Relaxed surfaces of CoGaMn4 (P42/mmc)

Miller indices refer to the conventional cell with roughly a = 5.9 Å, c = 8.8 Å. A slab's termination, or an adsorbate's site, needn't be the most stable one. Unless it was free, the lattice is the bulk crystal's, which may come from another functional.

A (001) slab (8 Co, 8 Ga and 32 Mn atoms), relaxed in r2SCAN:
48
Lattice="6.1285 0 0 0 6.1285 0 0 0 30.0647" pbc="T T F"
Mn 0 1.404 7.129
Mn 3.064 1.402 7.13
Mn 0 4.724 7.129
Mn 3.064 4.727 7.13
Ga 1.536 3.064 8.469
Ga 4.592 3.064 8.469
Co 1.534 0 8.592
Co 4.594 0 8.592
Mn 0 1.499 9.996
Mn 3.064 1.497 10.013
Mn 0 4.629 9.996
Mn 3.064 4.632 10.013
Mn 1.466 0 11.456
Mn 4.662 0 11.456
Mn 1.464 3.064 11.462
Mn 4.664 3.064 11.462
Co 0 1.533 12.89
Ga 3.064 1.535 12.877
Co 0 4.596 12.89
Ga 3.064 4.593 12.877
Mn 1.471 0 14.296
Mn 4.657 0 14.296
Mn 1.471 3.064 14.315
Mn 4.658 3.064 14.315
Mn 3.064 1.471 15.749
Mn 3.064 4.658 15.749
Mn 0 1.471 15.769
Mn 0 4.657 15.769
Co 1.533 0 17.175
Co 4.596 0 17.175
Ga 1.535 3.064 17.187
Ga 4.593 3.064 17.187
Mn 0 1.466 18.609
Mn 3.064 1.464 18.602
Mn 0 4.662 18.609
Mn 3.064 4.664 18.602
Mn 1.499 0 20.069
Mn 4.629 0 20.069
Mn 1.497 3.064 20.052
Mn 4.632 3.064 20.052
Co 0 1.534 21.473
Co 0 4.594 21.473
Ga 3.064 1.537 21.596
Ga 3.064 4.592 21.596
Mn 1.404 0 22.936
Mn 4.724 0 22.936
Mn 1.401 3.064 22.935
Mn 4.727 3.064 22.935

A (102) slab (12 Co, 12 Ga and 48 Mn atoms, net moment 1.8 μB), relaxed in r2SCAN with the first 28 atoms held:
72
Lattice="6.1285 0 0 0 14.9788 0 0 0 24.5347" pbc="T T F"
Mn 0 10.422 10.349
Mn 3.064 10.415 10.331
Co 1.537 12.439 10.663
Co 4.591 12.439 10.663
Mn 0 14.456 10.976
Mn 3.064 14.462 10.994
Mn 1.466 1.617 11.25
Mn 4.663 1.617 11.25
Co 0 3.691 11.546
Ga 3.064 3.687 11.55
Mn 1.47 5.763 11.821
Mn 4.658 5.763 11.821
Mn 0 7.813 12.182
Mn 3.064 7.798 12.169
Ga 1.543 9.931 12.424
Ga 4.586 9.931 12.424
Mn 0 12.049 12.666
Mn 3.064 12.064 12.679
Mn 1.47 14.099 13.027
Mn 4.658 14.099 13.027
Co 0 1.192 13.302
Ga 3.064 1.197 13.299
Mn 1.466 3.266 13.598
Mn 4.663 3.266 13.598
Mn 0 5.407 13.872
Mn 3.064 5.4 13.854
Co 1.537 7.424 14.185
Co 4.591 7.424 14.185
Co 1.548 2.248 7.384
Co 4.58 2.248 7.384
Mn 0 4.236 7.358
Mn 3.064 4.278 7.404
Mn 1.41 6.537 7.716
Mn 4.719 6.537 7.716
Ga 3.064 8.622 7.951
Co 0 8.568 8.169
Mn 1.49 10.68 8.234
Mn 4.638 10.68 8.234
Mn 0 12.843 8.698
Mn 3.064 12.835 8.693
Ga 1.54 14.947 8.708
Ga 4.588 14.947 8.708
Mn 0 1.992 9.195
Mn 3.064 2.004 9.228
Mn 1.462 4.109 9.496
Mn 4.666 4.109 9.496
Ga 3.064 6.18 9.749
Co 0 6.169 9.815
Mn 1.478 8.25 10.097
Mn 4.65 8.25 10.097
Mn 0 9.424 14.528
Mn 3.064 9.459 14.563
Mn 1.471 11.606 14.748
Mn 4.658 11.606 14.748
Co 0 13.694 15.03
Ga 3.064 13.674 15.075
Mn 1.455 0.775 15.367
Mn 4.673 0.775 15.367
Mn 0 2.919 15.749
Mn 3.064 2.896 15.719
Ga 1.549 4.995 15.97
Ga 4.579 4.995 15.97
Mn 0 7.067 16.182
Mn 3.064 7.099 16.195
Mn 1.468 9.213 16.66
Mn 4.66 9.213 16.66
Co 0 11.276 16.656
Ga 3.064 11.236 16.901
Mn 1.417 13.274 17.102
Mn 4.712 13.274 17.102
Mn 3.064 0.396 17.427
Mn 0 0.472 17.481
